Relaxed structures from a DFT study of these cases:
- the etch step (*Si)3SiF + ClF(g) → (*Si)2SiF2 + *SiCl (ClF breaking the Si-Si back bond) on Si(111), with one F on each top Si atom
- the etch step ClF(g) → Cl (on the site's own Si) + F (on the site's own Si), with the surface's Si-Si (the named bond) and Si-F parted (the first reaction of ClF near the Si-Si back bond of (*Si)3SiF) on Si(111), with one F on each top Si atom

They can include metastable forms and reference structures, such as a clean host or a free molecule. Learned potentials proposed many of the starting structures, and made any amorphous part.

A slab (ClF10H9Si54), relaxed in r2SCAN+rVV10 with the first 27 atoms held:
74
Lattice="11.531 0 0 -5.7655 9.9861 0 0 0 25" pbc="T T F"
H 1.922 1.11 6
H 5.765 1.11 6
H 9.609 1.11 6
H 0 4.438 6
H 3.844 4.438 6
H 7.687 4.438 6
H -1.922 7.767 6
H 1.922 7.767 6
H 5.766 7.767 6
Si 1.922 1.11 7.495
Si 5.765 1.11 7.495
Si 9.609 1.11 7.495
Si 0 4.438 7.495
Si 3.844 4.438 7.495
Si 7.687 4.438 7.495
Si -1.922 7.767 7.495
Si 1.922 7.767 7.495
Si 5.766 7.767 7.495
Si 0 0 8.28
Si 3.844 0 8.28
Si 7.687 0 8.28
Si -1.922 3.329 8.28
Si 1.922 3.329 8.28
Si 5.766 3.329 8.28
Si -3.844 6.657 8.28
Si 0 6.657 8.28
Si 3.844 6.657 8.28
Si 3.845 0.01 10.634
Si 7.688 -0.001 10.627
Si -1.922 3.332 10.623
Si 1.932 3.324 10.634
Si 5.755 3.322 10.635
Si -3.84 6.654 10.623
Si 0.001 6.657 10.626
Si 3.844 6.658 10.627
Si 5.764 9.985 10.625
Si 0 2.221 11.398
Si 7.689 2.221 11.402
Si -1.919 5.548 11.416
Si 1.923 5.546 11.409
Si 5.769 5.546 11.401
Si -3.841 8.874 11.398
Si 0 8.876 11.409
Si 3.844 8.875 11.415
Si 3.843 2.217 11.477
Si -0.011 2.224 13.745
Si 7.691 2.224 13.75
Si 5.772 5.547 13.749
Si -3.844 8.864 13.745
Si -1.919 5.548 13.774
Si 1.922 5.548 13.761
Si 0.002 8.875 13.761
Si 3.844 8.875 13.771
Si 3.84 2.216 13.869
Si 1.88 1.084 14.518
Si 5.799 1.097 14.543
Si 9.607 1.112 14.518
Si 0.005 4.436 14.522
Si 7.688 4.437 14.521
Si 3.851 4.47 14.543
Si -1.92 7.771 14.521
Si 1.921 7.764 14.524
Si 5.768 7.761 14.518
F 1.713 0.987 16.123
F 5.943 1.047 16.137
F 9.615 1.126 16.12
F 0.016 4.418 16.124
F 7.676 4.43 16.122
F 3.881 4.62 16.137
F -1.929 7.788 16.124
F 1.915 7.76 16.126
F 5.785 7.76 16.119
Cl 3.472 2.002 17.675
F 4.748 2.735 18.387

A slab (ClF10H9Si54), relaxed in r2SCAN+rVV10 with the first 27 atoms held:
74
Lattice="11.531 0 0 -5.7655 9.9861 0 0 0 25" pbc="T T F"
H 1.922 1.11 6
H 5.765 1.11 6
H 9.609 1.11 6
H 0 4.438 6
H 3.844 4.438 6
H 7.687 4.438 6
H -1.922 7.767 6
H 1.922 7.767 6
H 5.766 7.767 6
Si 1.922 1.11 7.495
Si 5.765 1.11 7.495
Si 9.609 1.11 7.495
Si 0 4.438 7.495
Si 3.844 4.438 7.495
Si 7.687 4.438 7.495
Si -1.922 7.767 7.495
Si 1.922 7.767 7.495
Si 5.766 7.767 7.495
Si 0 0 8.28
Si 3.844 0 8.28
Si 7.687 0 8.28
Si -1.922 3.329 8.28
Si 1.922 3.329 8.28
Si 5.766 3.329 8.28
Si -3.844 6.657 8.28
Si 0 6.657 8.28
Si 3.844 6.657 8.28
Si 3.844 -0.001 10.604
Si -1.922 3.328 10.629
Si 1.918 3.338 10.63
Si 5.77 3.337 10.631
Si 0.006 6.649 10.63
Si 7.682 6.649 10.63
Si 3.844 6.657 10.641
Si 1.932 9.985 10.63
Si 5.756 9.985 10.63
Si 0.001 2.218 11.415
Si 3.845 2.214 11.374
Si 7.688 2.218 11.415
Si -1.921 5.547 11.415
Si -3.839 8.878 11.373
Si -0.003 8.878 11.374
Si 1.928 5.55 11.453
Si 5.761 5.55 11.454
Si 3.845 8.87 11.453
Si 3.845 2.202 13.708
Si -3.828 8.884 13.708
Si -0.015 8.885 13.709
Si 0.001 2.218 13.77
Si 7.688 2.218 13.771
Si -1.921 5.547 13.771
Si 1.931 5.553 13.829
Si 5.757 5.552 13.831
Si 3.844 8.866 13.829
Si 1.932 1.103 14.497
Si 5.758 1.104 14.498
Si 9.611 1.114 14.539
Si -0.003 4.434 14.539
Si 3.845 4.379 14.543
Si 7.694 4.434 14.541
Si -1.921 7.776 14.498
Si 1.871 7.796 14.543
Si 5.817 7.795 14.543
F 1.956 1.089 16.099
F 5.734 1.09 16.1
F 9.612 1.141 16.143
F 3.843 4.122 16.127
F -0.026 4.42 16.143
F 7.718 4.42 16.145
F -1.921 7.804 16.1
F 1.653 7.922 16.128
F 6.039 7.925 16.127
F 3.844 6.658 16.56
Cl 3.833 6.654 18.201

A slab (ClF10H9Si54), relaxed in r2SCAN+rVV10 with the first 27 atoms held:
74
Lattice="11.531 0 0 -5.7655 9.9861 0 0 0 25" pbc="T T F"
H 1.922 1.11 6
H 5.765 1.11 6
H 9.609 1.11 6
H 0 4.438 6
H 3.844 4.438 6
H 7.687 4.438 6
H -1.922 7.767 6
H 1.922 7.767 6
H 5.766 7.767 6
Si 1.922 1.11 7.495
Si 5.765 1.11 7.495
Si 9.609 1.11 7.495
Si 0 4.438 7.495
Si 3.844 4.438 7.495
Si 7.687 4.438 7.495
Si -1.922 7.767 7.495
Si 1.922 7.767 7.495
Si 5.766 7.767 7.495
Si 0 0 8.28
Si 3.844 0 8.28
Si 7.687 0 8.28
Si -1.922 3.329 8.28
Si 1.922 3.329 8.28
Si 5.766 3.329 8.28
Si -3.844 6.657 8.28
Si 0 6.657 8.28
Si 3.844 6.657 8.28
Si 0.001 0 10.629
Si 3.844 0.001 10.629
Si 7.689 0.001 10.629
Si 1.923 3.326 10.628
Si 5.766 3.328 10.631
Si 9.609 3.327 10.629
Si 0 6.657 10.623
Si 3.847 6.658 10.628
Si 7.686 6.657 10.629
Si 0.001 2.218 11.415
Si 3.846 2.219 11.421
Si 7.688 2.219 11.42
Si -1.92 5.548 11.407
Si 1.922 5.548 11.403
Si 5.767 5.546 11.421
Si -3.843 8.876 11.415
Si 0.001 8.875 11.407
Si 3.845 8.877 11.415
Si 0 2.218 13.771
Si 3.846 2.22 13.78
Si 7.686 2.22 13.779
Si -1.918 5.549 13.758
Si 1.921 5.549 13.752
Si 5.766 5.546 13.78
Si -3.843 8.876 13.77
Si 0.001 8.873 13.758
Si 3.845 8.877 13.771
Si 1.922 1.109 14.53
Si 5.766 1.099 14.527
Si 9.609 1.11 14.533
Si 0.004 4.44 14.519
Si 3.835 4.443 14.527
Si 7.697 4.443 14.527
Si -1.919 7.765 14.522
Si 1.922 7.763 14.519
Si 5.767 7.767 14.53
F 1.92 1.106 16.133
F 5.768 1.055 16.129
F 9.614 1.107 16.136
F 0.013 4.45 16.121
F 3.789 4.47 16.128
F 7.737 4.463 16.129
F -1.913 7.762 16.124
F 1.918 7.751 16.122
F 5.768 7.771 16.133
F 5.612 3.416 17.788
Cl 6.774 2.737 18.717

A slab (F9H9Si54), relaxed in r2SCAN+rVV10 with the first 27 atoms held:
72
Lattice="11.531 0 0 -5.7655 9.9861 0 0 0 27.5" pbc="T T F"
H 1.922 1.11 6
H 5.765 1.11 6
H 9.609 1.11 6
H 0 4.438 6
H 3.844 4.438 6
H 7.687 4.438 6
H -1.922 7.767 6
H 1.922 7.767 6
H 5.766 7.767 6
Si 1.922 1.11 7.495
Si 5.765 1.11 7.495
Si 9.609 1.11 7.495
Si 0 4.438 7.495
Si 3.844 4.438 7.495
Si 7.687 4.438 7.495
Si -1.922 7.767 7.495
Si 1.922 7.767 7.495
Si 5.766 7.767 7.495
Si 0 0 8.28
Si 3.844 0 8.28
Si 7.687 0 8.28
Si -1.922 3.329 8.28
Si 1.922 3.329 8.28
Si 5.766 3.329 8.28
Si -3.844 6.657 8.28
Si 0 6.657 8.28
Si 3.844 6.657 8.28
Si 0 0 10.628
Si 3.844 0 10.628
Si 7.688 0 10.628
Si -1.921 3.329 10.628
Si 1.922 3.328 10.628
Si 5.766 3.328 10.628
Si -3.843 6.657 10.628
Si 0.001 6.657 10.628
Si 3.844 6.657 10.628
Si 0.001 2.219 11.413
Si 3.844 2.218 11.414
Si 7.688 2.219 11.414
Si -1.921 5.547 11.414
Si 1.923 5.547 11.414
Si 5.767 5.547 11.413
Si -3.843 8.876 11.414
Si 0.001 8.876 11.413
Si 3.845 8.876 11.414
Si 0.001 2.219 13.768
Si 3.844 2.219 13.77
Si 7.688 2.219 13.769
Si -1.921 5.547 13.769
Si 1.922 5.547 13.769
Si 5.766 5.548 13.768
Si -3.843 8.877 13.769
Si 0.001 8.876 13.768
Si 3.845 8.876 13.77
Si 1.922 1.109 14.526
Si 5.767 1.109 14.525
Si 9.611 1.109 14.527
Si 0.001 4.437 14.527
Si 3.845 4.438 14.526
Si 7.688 4.438 14.525
Si -1.921 7.767 14.526
Si 1.923 7.767 14.526
Si 5.767 7.766 14.526
F 1.922 1.109 16.129
F 5.767 1.107 16.128
F 9.612 1.11 16.129
F 0.003 4.435 16.13
F 3.846 4.437 16.129
F 7.688 4.438 16.128
F -1.92 7.768 16.129
F 1.922 7.766 16.129
F 5.769 7.765 16.129

A slab (ClF10H9Si54), relaxed in r2SCAN+rVV10 with the first 27 atoms held:
74
Lattice="11.531 0 0 -5.7655 9.9861 0 0 0 27.5" pbc="T T F"
H 1.922 1.11 6
H 5.765 1.11 6
H 9.609 1.11 6
H 0 4.438 6
H 3.844 4.438 6
H 7.687 4.438 6
H -1.922 7.767 6
H 1.922 7.767 6
H 5.766 7.767 6
Si 1.922 1.11 7.495
Si 5.765 1.11 7.495
Si 9.609 1.11 7.495
Si 0 4.438 7.495
Si 3.844 4.438 7.495
Si 7.687 4.438 7.495
Si -1.922 7.767 7.495
Si 1.922 7.767 7.495
Si 5.766 7.767 7.495
Si 0 0 8.28
Si 3.844 0 8.28
Si 7.687 0 8.28
Si -1.922 3.329 8.28
Si 1.922 3.329 8.28
Si 5.766 3.329 8.28
Si -3.844 6.657 8.28
Si 0 6.657 8.28
Si 3.844 6.657 8.28
Si 3.841 0.001 10.611
Si -1.921 3.328 10.629
Si 1.919 3.335 10.631
Si 5.769 3.332 10.628
Si 0.005 6.65 10.63
Si 3.844 6.657 10.637
Si 7.686 6.653 10.628
Si 1.931 9.985 10.63
Si 5.759 9.985 10.631
Si 0.001 2.219 11.416
Si 3.844 2.216 11.39
Si 7.689 2.218 11.415
Si -1.92 5.547 11.415
Si 1.927 5.549 11.445
Si 5.765 5.548 11.43
Si -3.841 8.878 11.39
Si -0.003 8.879 11.378
Si 3.845 8.871 11.445
Si 3.842 2.211 13.733
Si -3.837 8.882 13.733
Si -0.02 8.888 13.716
Si 0 2.219 13.772
Si 7.688 2.218 13.771
Si -1.92 5.548 13.771
Si 1.931 5.549 13.818
Si 5.766 5.548 13.794
Si 3.847 8.868 13.817
Si 1.927 1.106 14.511
Si 5.76 1.107 14.507
Si 9.61 1.113 14.54
Si -0.003 4.436 14.54
Si 3.856 4.405 14.537
Si 7.693 4.435 14.535
Si -1.922 7.773 14.507
Si 1.879 7.792 14.514
Si 5.801 7.773 14.537
F 1.944 1.097 16.113
F 5.747 1.084 16.108
F 9.608 1.133 16.142
F 3.895 4.246 16.129
F -0.021 4.427 16.143
F 7.705 4.428 16.137
F -1.908 7.796 16.108
F 5.957 7.819 16.129
F 1.694 7.899 16.118
Cl 3.477 6.868 17.554
F 4.762 6.125 18.239

A slab (ClF10H9Si54), relaxed in r2SCAN+rVV10 with the first 27 atoms held:
74
Lattice="11.531 0 0 -5.7655 9.9861 0 0 0 27.5" pbc="T T F"
H 1.922 1.11 6
H 5.765 1.11 6
H 9.609 1.11 6
H 0 4.438 6
H 3.844 4.438 6
H 7.687 4.438 6
H -1.922 7.767 6
H 1.922 7.767 6
H 5.766 7.767 6
Si 1.922 1.11 7.495
Si 5.765 1.11 7.495
Si 9.609 1.11 7.495
Si 0 4.438 7.495
Si 3.844 4.438 7.495
Si 7.687 4.438 7.495
Si -1.922 7.767 7.495
Si 1.922 7.767 7.495
Si 5.766 7.767 7.495
Si 0 0 8.28
Si 3.844 0 8.28
Si 7.687 0 8.28
Si -1.922 3.329 8.28
Si 1.922 3.329 8.28
Si 5.766 3.329 8.28
Si -3.844 6.657 8.28
Si 0 6.657 8.28
Si 3.844 6.657 8.28
Si 0 0 10.628
Si 3.844 -0.001 10.627
Si 7.688 -0.001 10.627
Si -1.921 3.328 10.627
Si 1.921 3.328 10.628
Si 5.764 3.332 10.63
Si 0.002 6.66 10.625
Si 3.848 6.656 10.631
Si 7.684 6.655 10.63
Si 0 2.218 11.414
Si 3.844 2.218 11.414
Si 7.687 2.218 11.408
Si -1.918 5.549 11.404
Si 1.923 5.548 11.409
Si 5.767 5.546 11.436
Si -3.843 8.875 11.41
Si 0.001 8.877 11.415
Si 3.844 8.876 11.414
Si -0.002 2.219 13.77
Si 3.841 2.217 13.769
Si 7.686 2.218 13.76
Si 1.923 5.55 13.762
Si 5.768 5.545 13.803
Si -1.914 5.551 13.755
Si -3.843 8.874 13.763
Si 0.001 8.879 13.771
Si 3.844 8.878 13.769
Si 1.919 1.105 14.524
Si 5.766 1.112 14.526
Si 9.605 1.111 14.525
Si 0.003 4.44 14.522
Si 3.834 4.433 14.532
Si 7.708 4.434 14.522
Si -1.921 7.766 14.523
Si 1.923 7.767 14.525
Si 5.767 7.774 14.535
F 1.909 1.093 16.127
F 5.771 1.116 16.13
F 9.589 1.118 16.128
F 0.001 4.446 16.124
F 3.784 4.413 16.133
F 7.778 4.41 16.121
F -1.924 7.759 16.125
F 1.924 7.763 16.128
F 5.768 7.817 16.136
F 5.82 5.596 17.8
Cl 5.866 4.168 18.595

A slab (ClF10H9Si54), relaxed in r2SCAN+rVV10 with the first 27 atoms held:
74
Lattice="11.531 0 0 -5.7655 9.9861 0 0 0 27.5" pbc="T T F"
H 1.922 1.11 6
H 5.765 1.11 6
H 9.609 1.11 6
H 0 4.438 6
H 3.844 4.438 6
H 7.687 4.438 6
H -1.922 7.767 6
H 1.922 7.767 6
H 5.766 7.767 6
Si 1.922 1.11 7.495
Si 5.765 1.11 7.495
Si 9.609 1.11 7.495
Si 0 4.438 7.495
Si 3.844 4.438 7.495
Si 7.687 4.438 7.495
Si -1.922 7.767 7.495
Si 1.922 7.767 7.495
Si 5.766 7.767 7.495
Si 0 0 8.28
Si 3.844 0 8.28
Si 7.687 0 8.28
Si -1.922 3.329 8.28
Si 1.922 3.329 8.28
Si 5.766 3.329 8.28
Si -3.844 6.657 8.28
Si 0 6.657 8.28
Si 3.844 6.657 8.28
Si 0.001 -0.001 10.627
Si 3.843 -0.001 10.627
Si 7.688 0 10.627
Si -1.922 3.328 10.628
Si 1.922 3.332 10.631
Si 5.766 3.328 10.627
Si -3.843 6.659 10.626
Si 0.004 6.655 10.63
Si 3.84 6.655 10.63
Si 0.001 2.218 11.411
Si 3.844 2.218 11.41
Si 7.688 2.219 11.414
Si -1.921 5.548 11.41
Si 1.923 5.547 11.437
Si 5.767 5.548 11.407
Si -3.843 8.877 11.417
Si 0 8.876 11.41
Si 3.845 8.875 11.409
Si -0.002 2.217 13.764
Si 3.844 2.218 13.764
Si 7.686 2.219 13.769
Si -1.923 5.549 13.762
Si 1.923 5.547 13.805
Si 5.77 5.55 13.758
Si -3.843 8.878 13.774
Si -0.001 8.877 13.763
Si 3.844 8.875 13.761
Si 1.922 1.114 14.527
Si 5.765 1.108 14.524
Si 9.609 1.106 14.521
Si -0.011 4.432 14.531
Si 3.86 4.433 14.527
Si 7.688 4.44 14.523
Si -1.919 7.766 14.525
Si 1.922 7.779 14.532
Si 5.764 7.765 14.524
F 1.922 1.123 16.13
F 5.76 1.106 16.127
F 9.605 1.098 16.124
F -0.06 4.404 16.132
F 3.922 4.406 16.127
F 7.688 4.444 16.125
F -1.912 7.762 16.128
F 1.921 7.835 16.133
F 5.758 7.759 16.126
F 1.963 5.657 17.746
Cl 2.01 4.286 18.636

A slab (ClF10H9Si54), relaxed in r2SCAN+rVV10 with the first 27 atoms held:
74
Lattice="11.531 0 0 -5.7655 9.9861 0 0 0 27.5" pbc="T T F"
H 1.922 1.11 6
H 5.765 1.11 6
H 9.609 1.11 6
H 0 4.438 6
H 3.844 4.438 6
H 7.687 4.438 6
H -1.922 7.767 6
H 1.922 7.767 6
H 5.766 7.767 6
Si 1.922 1.11 7.495
Si 5.765 1.11 7.495
Si 9.609 1.11 7.495
Si 0 4.438 7.495
Si 3.844 4.438 7.495
Si 7.687 4.438 7.495
Si -1.922 7.767 7.495
Si 1.922 7.767 7.495
Si 5.766 7.767 7.495
Si 0 0 8.28
Si 3.844 0 8.28
Si 7.687 0 8.28
Si -1.922 3.329 8.28
Si 1.922 3.329 8.28
Si 5.766 3.329 8.28
Si -3.844 6.657 8.28
Si 0 6.657 8.28
Si 3.844 6.657 8.28
Si 0 0.002 10.629
Si 3.845 0.001 10.628
Si 7.688 0 10.629
Si -1.92 3.326 10.628
Si 1.923 3.328 10.631
Si 5.765 3.327 10.629
Si -3.844 6.657 10.623
Si 0.003 6.657 10.628
Si 3.842 6.657 10.629
Si 0.002 2.219 11.421
Si 3.844 2.219 11.421
Si 7.688 2.218 11.415
Si -1.922 5.548 11.403
Si 1.923 5.546 11.421
Si 5.767 5.548 11.407
Si -3.843 8.875 11.406
Si 0.001 8.876 11.415
Si 3.845 8.876 11.415
Si 0.002 2.22 13.78
Si 3.843 2.22 13.779
Si 7.687 2.218 13.771
Si -1.924 5.549 13.752
Si 1.922 5.546 13.78
Si 5.769 5.549 13.758
Si -3.843 8.873 13.758
Si 0.001 8.877 13.77
Si 3.844 8.877 13.77
Si 1.923 1.099 14.527
Si 5.766 1.109 14.532
Si 9.61 1.109 14.53
Si -0.009 4.444 14.527
Si 3.854 4.442 14.527
Si 7.69 4.44 14.519
Si -1.922 7.764 14.519
Si 1.923 7.767 14.53
Si 5.768 7.765 14.521
F 1.925 1.054 16.129
F 5.773 1.105 16.135
F 9.608 1.106 16.133
F 7.697 4.449 16.122
F -0.057 4.472 16.128
F 3.894 4.461 16.129
F -1.926 7.753 16.121
F 1.924 7.772 16.133
F 5.774 7.762 16.124
F 1.767 3.419 17.774
Cl 2.923 2.743 18.712

A slab (ClF10H9Si54), relaxed in r2SCAN+rVV10 with the first 27 atoms held:
74
Lattice="11.531 0 0 -5.7655 9.9861 0 0 0 25" pbc="T T F"
H 1.922 1.11 6
H 5.765 1.11 6
H 9.609 1.11 6
H 0 4.438 6
H 3.844 4.438 6
H 7.687 4.438 6
H -1.922 7.767 6
H 1.922 7.767 6
H 5.766 7.767 6
Si 1.922 1.11 7.495
Si 5.765 1.11 7.495
Si 9.609 1.11 7.495
Si 0 4.438 7.495
Si 3.844 4.438 7.495
Si 7.687 4.438 7.495
Si -1.922 7.767 7.495
Si 1.922 7.767 7.495
Si 5.766 7.767 7.495
Si 0 0 8.28
Si 3.844 0 8.28
Si 7.687 0 8.28
Si -1.922 3.329 8.28
Si 1.922 3.329 8.28
Si 5.766 3.329 8.28
Si -3.844 6.657 8.28
Si 0 6.657 8.28
Si 3.844 6.657 8.28
Si -0.002 0.016 10.62
Si 3.877 0.008 10.612
Si 7.691 0.003 10.626
Si 1.916 3.333 10.629
Si 5.76 3.334 10.646
Si 9.606 3.319 10.626
Si 0.013 6.638 10.625
Si 7.652 6.647 10.635
Si 3.806 6.656 10.642
Si -3.823 8.889 11.324
Si 0.002 2.225 11.433
Si 3.838 2.227 11.418
Si 7.684 2.221 11.429
Si -1.94 5.55 11.358
Si 0.018 8.853 11.398
Si 3.851 8.882 11.403
Si 1.916 5.522 11.485
Si 5.701 5.544 11.492
Si -3.676 8.975 13.631
Si -1.931 5.557 13.682
Si 0.107 8.794 13.739
Si 3.875 8.87 13.75
Si 0.025 2.235 13.794
Si 3.95 2.189 13.761
Si 7.697 2.194 13.788
Si 2.011 5.399 13.849
Si 6.016 5.784 13.877
Si 5.822 1.001 14.542
Si 1.989 1.132 14.481
Si 9.639 1.099 14.531
Si -0.043 4.477 14.509
Si 2.01 7.645 14.52
Si -1.86 7.759 14.473
Si 5.946 8.032 14.457
Si 7.762 4.406 14.566
Si 3.441 3.875 15.287
Cl 4.695 5.646 15.771
F 5.887 0.866 16.131
F 1.993 0.978 16.075
F 9.626 1.076 16.132
F -0.319 4.562 16.085
F 1.99 7.718 16.123
F -1.938 7.755 16.071
F 6.011 8.17 16.055
F 2.15 3.814 16.239
F 7.841 4.422 16.161
F 4.394 3.075 16.343

A slab (ClF10H9Si54), relaxed in r2SCAN+rVV10 with the first 27 atoms held:
74
Lattice="11.531 0 0 -5.7655 9.9861 0 0 0 25" pbc="T T F"
H 1.922 1.11 6
H 5.765 1.11 6
H 9.609 1.11 6
H 0 4.438 6
H 3.844 4.438 6
H 7.687 4.438 6
H -1.922 7.767 6
H 1.922 7.767 6
H 5.766 7.767 6
Si 1.922 1.11 7.495
Si 5.765 1.11 7.495
Si 9.609 1.11 7.495
Si 0 4.438 7.495
Si 3.844 4.438 7.495
Si 7.687 4.438 7.495
Si -1.922 7.767 7.495
Si 1.922 7.767 7.495
Si 5.766 7.767 7.495
Si 0 0 8.28
Si 3.844 0 8.28
Si 7.687 0 8.28
Si -1.922 3.329 8.28
Si 1.922 3.329 8.28
Si 5.766 3.329 8.28
Si -3.844 6.657 8.28
Si 0 6.657 8.28
Si 3.844 6.657 8.28
Si 3.857 0.016 10.625
Si 7.699 0.001 10.626
Si 11.528 -0.001 10.626
Si 1.944 3.294 10.642
Si 5.766 3.32 10.629
Si 9.599 3.318 10.62
Si 0.031 6.628 10.633
Si 3.842 6.647 10.646
Si 7.664 6.678 10.612
Si -1.94 5.557 11.322
Si -0.006 2.22 11.403
Si 7.684 2.215 11.434
Si 5.763 5.536 11.418
Si -3.83 8.899 11.397
Si 0.012 8.855 11.361
Si 3.846 8.87 11.427
Si 3.871 2.222 11.484
Si 1.96 5.489 11.494
Si -2.092 5.638 13.628
Si 0.001 8.856 13.686
Si -3.819 9.015 13.738
Si 7.661 2.229 13.795
Si -0.007 2.251 13.75
Si 3.938 2.375 13.846
Si 5.747 5.659 13.76
Si 3.864 8.895 13.787
Si 1.596 5.645 13.881
Si 5.754 1.047 14.51
Si 9.607 1.138 14.529
Si 1.992 1.252 14.517
Si -0.319 4.463 14.456
Si 7.637 4.481 14.48
Si -1.945 7.817 14.472
Si 5.839 7.874 14.541
Si 1.919 7.843 14.569
Si 4.537 4.377 15.277
Cl 2.371 4.56 15.76
F 5.816 0.769 16.087
F 9.632 1.137 16.13
F 1.939 1.193 16.12
F -0.471 4.446 16.054
F 7.774 4.565 16.073
F -1.905 7.748 16.07
F 5.923 7.995 16.13
F 5.243 3.292 16.228
F 1.871 7.903 16.164
F 4.738 5.602 16.338
